Relaxed structures: amorphous Zr62Hf20Si18 oxide

A learned potential made each cell by melting and quenching, and DFT then relaxed it at 0 K.

A cell of the glass, with its volume free (Hf7O68Si6Zr21), relaxed in r2SCAN+rVV10:
102
Lattice="10.8139 0 0 0 10.8139 0 0 0 10.8139" pbc="T T T"
O 9.212 4.448 0.047
Zr 6.606 0.969 0.137
Zr 2.053 7.215 0.114
Zr 1.409 1.514 0.305
O 8.485 7.53 0.39
Hf 4.504 4.162 0.663
O 1.898 9.056 0.736
O 3.412 1.113 0.858
O 0.124 6.658 0.916
O 6.048 9.645 1.034
O 3.019 5.554 1.061
Si 5.077 8.302 1.226
O 9.495 9.927 1.348
O 8.052 1.698 1.421
O 10.709 2.175 1.595
Zr 7.823 8.672 1.831
Zr 9.43 3.677 1.893
O 6.21 7.313 1.912
O 1.33 0.355 2.14
O 5.543 1.504 2.214
Si 3.923 1.287 2.367
O 3.987 8.284 2.424
O 5.05 4.851 2.48
O 7.583 4.043 2.63
O 1.81 7.261 2.706
Hf 2.2 9.368 2.731
Zr 10.33 0.491 2.934
Zr 10.565 7.082 2.877
O 3.261 2.669 2.963
Hf 3.475 6.155 2.988
O 10.421 4.995 3.134
O 8.42 7.212 3.15
Zr 7.232 1.684 3.314
Zr 6.791 5.731 3.287
O 0.091 9.179 3.335
O 3.732 10.788 3.284
O 7.745 10.45 3.476
O 9.252 2.205 3.722
O 2.39 4.838 4.016
O 4.977 6.528 4.414
Si 2.862 3.167 4.535
O 2.335 9.222 4.839
O 0.222 0.527 4.858
O 0.346 6.99 4.891
O 6.844 2.703 4.977
O 5.263 9.04 4.969
O 1.239 3.056 5.113
Hf 0.531 5.028 5.106
O 3.039 1.579 5.229
O 7.098 5.258 5.208
O 4.13 3.817 5.383
Hf 3.859 10.555 5.44
O 9.142 8.841 5.527
Zr 7.374 9.711 5.497
Si 5.293 7.563 5.629
Zr 0.253 9.256 5.562
Zr 9.104 2.561 5.796
O 9.503 4.693 5.807
O 8.288 0.76 6.05
O 5.72 0.37 6.054
O 6.859 7.631 6.116
Zr 5.843 3.874 6.288
Hf 1.369 1.42 6.546
Zr 8.167 6.034 6.848
O 1.463 5.193 6.928
O 4.265 7.303 6.866
O 2.788 10.675 7.137
O 0.885 8.263 7.236
O 10.466 2.519 7.33
O 7.821 3.057 7.334
O 0.25 10.658 7.276
Zr 2.306 6.95 7.524
Zr 6.832 1.124 7.645
O 7.43 9.871 7.595
O 5.256 2.509 7.719
O 6.38 5.452 7.678
O 2.505 2.614 7.798
O 8.664 7.57 8.335
O 9.21 5.117 8.426
Hf 1.312 9.793 8.749
Zr 1.76 4.168 8.822
O 3.371 5.579 8.841
Si 7.68 8.812 8.774
Zr 9.277 3.178 9.06
Zr 5.194 6.523 9.098
O 2.57 8.195 9.096
O 5.576 0.375 9.221
Zr 3.992 1.717 9.157
O 6.309 8.149 9.216
O 0.922 6.102 9.377
O 2.338 0.558 9.518
O 7.926 1.691 9.497
O 0.398 3.006 9.831
O 10.631 8.603 9.841
O 8.289 9.833 9.95
Zr 9.734 6.469 10.003
O 10.795 0.236 10.158
O 2.928 3.228 10.329
O 5.716 5.247 10.473
O 5.411 2.525 10.605
Si 9.822 9.824 10.566
O 4.331 7.624 10.794

A cell of the glass, with its volume free (Hf7O68Si6Zr21), relaxed in r2SCAN+rVV10:
102
Lattice="10.6388 0 0 0 10.6388 0 0 0 10.6388" pbc="T T T"
O 9.671 10.066 0.037
O 0.196 5.81 0.078
Hf 8.92 6.902 0.133
Zr 2.783 0.934 0.319
O 5.558 2.355 0.84
Hf 3.655 4.034 0.86
Zr 7.119 3.945 0.998
O 9.48 3.441 1.071
O 3.558 6.159 1.205
O 1.755 8.519 1.301
Zr 6.111 9.31 1.35
O 4.167 10.494 1.37
O 7.673 8.119 1.627
O 1.383 0.524 1.744
O 8.185 5.608 1.747
O 10.064 7.641 1.665
Hf 0.444 2.572 1.82
Zr 10.522 9.733 1.809
O 3.199 2.305 1.896
O 1.728 4.428 1.867
Zr 1.238 6.44 1.896
O 9.631 1.042 2.276
O 5.144 4.329 2.322
O 6.587 0.318 2.457
O 4.851 8.256 2.61
Hf 5.021 1.641 2.705
Zr 3.02 9.202 2.702
O 7.202 2.809 2.899
Zr 4.572 6.216 3.106
Zr 8.615 6.949 3.264
O 2.647 7.167 3.476
O 9.453 9.583 3.57
O 3.806 0.207 3.742
Zr 8.158 0.96 3.703
O 10.636 2.952 3.737
O 6.523 6.143 3.689
O 0.057 6.554 3.679
O 1.192 9.204 3.842
Zr 6.964 4.297 4.371
O 3.897 5.005 4.581
O 4.997 2.282 4.688
O 8.773 5.064 4.707
Si 10.615 9.992 4.775
O 1.128 0.721 4.923
O 7.996 7.91 4.936
O 6.876 10.399 4.918
Si 0.728 2.324 4.977
O 2.312 2.854 4.966
Zr 1.274 7.288 5.143
O 5.334 8.24 5.337
O 9.477 0.45 5.382
O 7.793 2.301 5.392
O 1.294 5.114 5.444
Zr 3.325 1.026 5.457
Si 2.755 4.411 5.513
Si 6.855 8.908 5.477
O 10.637 8.807 5.928
O 2.957 9.57 6.026
O 6.338 4.327 6.246
O 3.045 7.053 6.229
O 10.599 2.753 6.324
Si 4.03 8.306 6.282
Hf 6.041 2.221 6.503
Zr 9.841 4.806 6.461
O 4.625 0.826 6.924
O 3.188 4.053 7.026
O 0.196 6.637 6.985
Zr 8.998 1.433 7.108
O 7.278 8.914 7.069
O 8.394 6.067 7.3
O 2.205 1.345 7.494
Zr 9.214 7.991 7.502
O 8.659 3.534 7.738
O 4.526 8.827 7.738
O 7.164 1.07 7.803
O 9.698 10.088 7.968
Zr 2.885 10.148 8.147
O 5.693 3.141 8.284
Zr 6.815 4.933 8.26
O 5.64 6.573 8.334
O 0.474 4.372 8.357
Zr 2.223 3.164 8.542
Zr 1.119 6.36 8.944
Hf 6.251 8.819 8.851
O 9.968 1.577 9.001
O 2.638 7.637 9.085
O 10.275 7.711 9.227
O 7.89 7.864 9.32
Si 10.347 0.003 9.355
O 4.089 0.165 9.482
O 1.353 10.474 9.537
Zr 5.932 1.619 9.629
Zr 9.676 3.512 9.729
O 2.767 5.003 9.65
Hf 4.242 6.526 9.812
O 3.63 2.571 9.905
O 8.239 5.129 9.88
O 7.64 2.668 10.124
O 6.595 10.327 10.152
O 5.532 4.889 10.406
O 1.129 2.605 10.454
O 5.233 8.119 10.495

A cell of the glass, with its volume free (Hf6O66Si6Zr21), relaxed in r2SCAN+rVV10:
99
Lattice="10.749 0 0 0 10.749 0 0 0 10.749" pbc="T T T"
Hf 1.432 9.827 0.037
O 7.513 4.861 0.086
O 10.177 9.393 0.106
Si 0.663 2.327 0.211
O 7.846 2.308 0.219
Zr 2.96 6.996 0.226
O 5.439 0.713 0.414
O 5.325 3.463 0.645
O 4.414 5.689 0.708
O 7.505 9.735 0.665
O 4.512 8.572 0.84
O 3.023 0.019 1.033
O 0.743 0.923 1.025
O 10.46 5.827 1.02
Zr 8.6 6.458 1.025
Si 9.051 9.491 1.294
O 0.36 3.369 1.428
O 1.644 8.177 1.454
O 6.674 7.307 1.623
O 3.203 2.614 1.834
Zr 7.109 3.546 1.799
O 2.121 5.42 1.781
Hf 4.831 10.261 1.94
Si 0.584 4.885 1.97
O 9.119 8.089 2.06
Zr 3.981 4.489 2.316
O 9.215 10.722 2.292
Zr 2.031 1.148 2.679
O 8.129 5.236 2.653
O 8.309 2.567 2.972
Si 1.48 8.476 3.048
O 6.272 0.576 3.107
Si 6.092 7.344 3.142
O 1.118 10.053 3.207
O 5.491 3.338 3.274
O 5.299 5.966 3.392
O 5.264 8.732 3.387
O 3.747 0.217 3.556
O 0.169 4.947 3.57
Zr 8.262 0.817 3.801
O 2.778 7.927 3.852
O 0.338 7.826 4.031
O 1.695 2.386 4.165
O 3.159 4.967 4.369
O 7.242 7.411 4.383
Zr 5.175 1.69 4.519
Zr 8.806 5.463 4.654
O 10.124 0.942 4.848
O 8.554 9.58 4.822
Zr 1.441 6.1 4.935
Hf 3.947 9.14 5.137
Zr 10.674 9.756 5.154
O 9.109 3.598 5.365
O 6.981 1.383 5.51
Zr 0.325 2.819 5.479
Zr 4.936 5.223 5.481
Si 7.421 8.642 5.511
O 7.044 5.036 5.62
O 1.944 9.807 5.747
O 4.46 7.284 5.788
O 6.06 9.504 5.808
O 10.167 6.248 5.85
O 4.146 0.605 6.024
O 5.254 3.198 5.958
O 1.117 4.473 6.35
Zr 7.305 3.176 6.562
O 1.952 6.961 6.684
O 7.954 8.06 6.917
O 1.014 1.598 6.963
O 10.186 9.912 7.088
O 3.886 9.236 7.317
Zr 5.527 0.044 7.518
Zr 2.46 0.153 7.455
O 4.654 5.461 7.487
O 8.994 2.474 7.673
Zr 3.661 7.217 7.797
Zr 0.675 5.816 8.003
Hf 10.199 0.937 8.2
O 7.041 4.202 8.35
O 6.592 1.493 8.368
O 10.642 7.548 8.536
Zr 9.05 8.588 8.519
O 3.927 0.718 8.723
O 1.138 0.053 9.043
O 4.299 3.4 9.077
O 10.078 4.87 9.105
O 6.229 9.65 9.072
O 8.749 10.596 9.069
O 2.354 6.026 9.216
O 4.993 6.99 9.444
Zr 8.655 3.636 9.479
Zr 5.437 4.829 9.574
O 2.552 8.552 9.709
O 10.219 2.188 9.877
O 8.023 7.459 9.979
Hf 7.17 0.631 10.126
O 2.005 2.624 10.162
Zr 3.924 2.086 10.491
Hf 6.167 8.222 10.498

A cell of the glass, with its volume free (Hf7O66Si6Zr20), relaxed in r2SCAN+rVV10:
99
Lattice="10.612 0 0 0 10.612 0 0 0 10.612" pbc="T T T"
Zr 9.388 6.236 0.039
O 2.259 7.359 0.135
O 2.704 4.483 0.17
O 0.805 9.959 0.546
Zr 8.77 2.326 0.608
O 0.404 5.42 0.823
O 4.754 2.802 0.892
O 0.093 2.444 1.089
O 5.712 7.783 1.064
O 7.33 3.69 1.16
Zr 9.402 9.796 1.228
O 3.386 0.029 1.392
O 10.005 7.739 1.435
Hf 1.471 1.057 1.661
Zr 3.652 4.16 2.016
O 8.248 5.958 1.969
O 8.161 1.062 2.119
O 3.473 6.22 2.083
Zr 1.487 6.754 2.059
O 5.647 5.217 2.235
Si 7.197 4.758 2.371
O 7.994 9.091 2.648
O 2.622 2.454 2.656
O 10.57 0.115 2.836
Si 3.516 9.816 2.782
Zr 5.056 7.144 2.902
O 2.583 8.514 2.894
Zr 6.739 0.048 3.077
O 1.544 4.966 3.103
O 5.042 9.36 3.068
Hf 9.052 7.356 3.413
O 10.105 2.837 3.565
O 7.416 4.067 3.775
O 0.45 7.624 3.758
O 2.697 0.145 3.857
O 3.971 4.056 4.184
O 5.38 1.142 4.254
O 6.95 6.896 4.256
Hf 9.662 1.147 4.414
Zr 3.491 2.084 4.508
O 9.52 5.608 4.497
Zr 0.485 4.214 4.564
O 4.058 6.985 4.644
O 7.775 0.525 4.762
Zr 1.456 9.062 4.882
O 8.649 8.54 5.016
O 0.402 0.029 5.493
O 1.819 2.564 5.524
Zr 7.732 4.959 5.547
Si 7.28 7.941 5.59
Zr 3.843 5.436 5.766
O 1.646 5.527 5.903
O 5.999 8.831 5.949
Hf 6.468 1.326 6.17
O 9.95 2.28 6.151
O 7.418 3.092 6.194
O 2.925 9.275 6.188
O 4.626 2.402 6.33
O 5.786 5.229 6.252
O 0.043 8.106 6.545
O 7.656 6.857 6.77
O 9.48 4.818 6.971
Zr 0.833 1.333 7.149
Zr 0.392 6.191 7.282
Zr 4.489 9.016 7.401
O 8.01 1.157 7.532
O 4.321 6.881 7.541
O 5.642 0.149 7.678
Si 3.822 2.784 7.692
O 3.427 4.342 7.676
O 2.675 1.676 7.916
Si 9.929 8.824 7.856
O 8.428 9.296 7.871
Zr 8.711 3.078 7.954
Hf 6.195 6.204 8.111
O 2.012 7.455 8.22
O 0.421 10.011 8.244
O 7.088 4.421 8.421
O 0.029 2.433 8.664
O 1.147 5.09 8.797
O 4.815 2.491 8.955
O 10.11 7.57 9.018
O 5.937 8.276 8.974
Zr 7.345 0.004 9.116
O 3.453 9.865 9.179
Zr 3.001 5.955 9.277
O 7.472 2.264 9.634
Zr 1.727 8.948 9.611
O 4.993 5.438 9.686
O 9.378 4.166 10.035
O 7.404 6.507 9.96
Zr 6.02 3.725 10.117
Hf 4.099 0.978 10.242
Hf 0.923 3.614 10.222
O 9.077 0.505 10.326
Si 6.656 7.921 10.417
O 2.205 1.853 10.542
O 5.897 0.271 10.608
O 7.885 8.971 10.575

A cell of the glass, with its volume free (Hf7O68Si6Zr21), relaxed in r2SCAN+rVV10:
102
Lattice="10.9712 0 0 0 10.9712 0 0 0 10.9712" pbc="T T T"
Zr 1.18 1.611 0.297
O 2.402 8.033 0.322
O 1.184 10.425 0.333
O 4.951 3.406 0.368
Hf 8.837 1.895 0.54
O 7.136 5.908 0.577
O 3.729 10.253 0.867
O 5.968 0.472 0.963
O 8.463 10.925 1.029
O 2.784 5.423 1.095
Zr 10.174 9.919 1.119
O 9.734 3.739 1.209
Zr 7.079 9.337 1.179
O 1.927 3.149 1.386
Zr 6.44 4.227 1.499
O 8.858 8.458 1.477
O 10.603 1.099 1.835
Hf 3.752 7.143 1.77
O 7.529 2.404 2.146
O 5.545 8.326 2.299
Si 3.362 10.421 2.453
O 2.291 0.632 2.598
Hf 1.682 4.698 2.697
O 4.907 5.536 2.675
Hf 6.077 1.18 2.838
O 10.861 5.545 2.785
O 2.986 8.92 2.909
O 0.196 9.672 2.992
Hf 9.626 4.09 3.215
O 2.336 6.643 3.234
O 5.365 3.176 3.314
O 7.664 4.716 3.32
O 7.177 10.482 3.343
O 4.609 10.837 3.374
Zr 0.593 0.816 3.664
O 0.305 2.958 3.681
Si 4.529 4.525 3.924
Zr 1.199 8.222 4.029
O 2.99 4.176 4.176
Zr 5.709 9.116 4.271
O 8.831 2.598 4.648
Hf 7.007 3.466 4.834
O 6.561 1.468 4.871
O 10.097 0.47 5.069
O 10.841 7.23 5.125
Zr 8.147 0.182 5.176
O 5.359 4.789 5.311
O 5.091 7.494 5.308
O 7.635 9.047 5.327
O 9.962 4.695 5.38
O 1.379 1.611 5.513
O 1.787 9.418 5.463
O 5.238 10.186 5.846
Zr 10.546 2.64 5.928
Si 9.996 6.191 6.008
O 8.447 6.717 6.19
O 4.58 2.503 6.303
Si 7.94 8.179 6.678
O 7.211 3.598 6.774
Zr 2.688 2.382 6.888
Si 4.978 7.608 6.899
O 7.645 0.27 7.101
O 0.961 3.641 7.121
Zr 5.475 0.678 7.154
O 3.218 0.573 7.437
O 3.724 8.452 7.446
Zr 1.983 9.871 7.426
Zr 5.25 4.223 7.517
O 10.589 6.15 7.526
O 6.512 7.947 7.517
O 9.498 2.075 7.553
O 9.065 8.907 7.597
O 4.667 6.295 7.879
O 0.328 10.863 7.867
O 3.536 3.625 8.431
O 1.221 8.097 8.42
Zr 9.46 0.139 8.599
O 5.852 2.398 8.624
Zr 7.881 3.075 8.665
Hf 0.511 4.727 8.781
O 6.627 4.901 8.86
Zr 10.244 7.784 9.024
O 5.335 10.875 8.95
O 9.553 4.174 9.249
Zr 3.069 7.396 9.235
O 2.257 5.591 9.371
O 2.938 9.633 9.414
O 8.476 6.811 9.502
O 7.996 1.271 9.693
Zr 6.436 6.817 9.714
O 1.179 3.244 9.949
O 9.935 9.509 10.017
O 10.393 1.246 10.266
Zr 5.104 1.283 10.285
O 10.813 6.212 10.281
O 6.659 8.695 10.402
O 3.128 1.641 10.49
Zr 3.038 3.96 10.637
O 4.568 6.853 10.653
O 7.659 3.513 10.823
Zr 9.069 5.306 10.853
Si 2.521 9.624 10.937

A cell of the glass, with its volume free (Hf6O66Si6Zr21), relaxed in r2SCAN+rVV10:
99
Lattice="10.847 0 0 0 10.847 0 0 0 10.847" pbc="T T T"
O 6.186 1.817 0.019
O 3.344 2.124 0.185
O 7.323 6.804 0.35
Hf 7.56 8.768 0.353
Hf 4.924 0.261 0.577
Zr 8.164 2.502 0.575
O 10.081 7.932 0.762
O 0.907 1.125 0.906
Zr 9.509 5.84 1.113
O 2.681 7.213 1.059
O 5.932 9.517 1.082
O 3.04 10.693 1.106
Zr 10.467 10.045 1.204
O 9.195 0.94 1.298
O 5.129 5.276 1.367
O 7.85 4.373 1.521
Zr 3.112 5.306 1.518
O 8.489 9.364 2.049
Hf 2.48 1.538 2.129
O 0.3 5.409 2.166
O 4.697 1.296 2.38
Si 2.705 7.954 2.476
O 2.354 3.591 2.612
O 7.313 1.927 2.652
Zr 6.703 5.354 2.826
O 8.484 6.508 2.8
O 1.351 8.751 2.774
O 3.973 8.902 2.87
O 10.699 10.662 3.126
Si 5.808 2.056 3.258
O 6.182 7.366 3.296
Zr 9.178 1.093 3.449
O 5.265 3.604 3.434
O 2.941 6.568 3.423
O 10.418 2.634 3.477
Zr 0.639 4.272 3.74
Zr 8.138 8.323 3.804
Si 5.201 8.57 3.844
O 2.427 0.759 3.941
O 6.32 9.708 4.154
O 7.213 4.481 4.617
O 10.026 7.905 4.609
Zr 0.58 9.305 4.59
O 8.698 10.225 4.711
O 5.864 1.579 4.835
O 10.03 4.92 5.107
O 4.59 8.044 5.244
O 1.926 4.939 5.275
O 8.609 1.751 5.443
Hf 5.325 3.679 5.544
Zr 3.062 6.65 5.549
O 7.858 7.306 5.67
O 1.634 7.966 5.688
Zr 7.099 0.069 5.817
Zr 2.479 1.178 5.815
O 5.014 5.624 5.843
Hf 8.549 3.783 5.937
O 0.679 10.809 5.934
O 3.584 2.918 6.179
O 0.898 2.483 6.255
Zr 9.811 6.698 6.348
Zr 6.153 7.179 6.722
O 6.364 9.256 6.794
O 3.493 10.653 6.771
O 6.676 3.384 6.971
Zr 10.289 1.099 7.118
Zr 1.799 4.07 7.177
O 8.539 5.363 7.273
O 8.611 10.677 7.499
O 6.033 0.862 7.574
O 9.484 2.911 7.631
O 3.013 5.744 7.578
O 0.247 5.142 7.75
O 4.212 7.972 7.848
O 10.116 8.026 7.759
Zr 4.837 9.981 7.988
O 6.511 6.586 8.532
O 0.486 0.729 8.679
O 2.374 2.734 8.729
Si 3.306 6.901 8.727
Zr 6.361 2.442 8.808
Hf 9.493 4.476 8.936
O 1.885 7.483 9.146
Si 8.165 10.645 9.071
O 4.788 3.706 9.407
O 8.178 1.383 9.48
O 6.763 9.873 9.467
O 7.459 4.022 9.606
Zr 0.036 7.975 9.597
O 3.972 10.823 9.597
Si 3.275 3.329 9.941
O 9.861 6.191 9.924
O 4.244 6.399 9.923
Zr 1.927 0.525 10.111
O 9.136 9.749 10.075
Zr 6.038 5.575 10.167
O 0.933 9.649 10.506
O 2.5 4.55 10.638
O 9.743 3.709 10.804
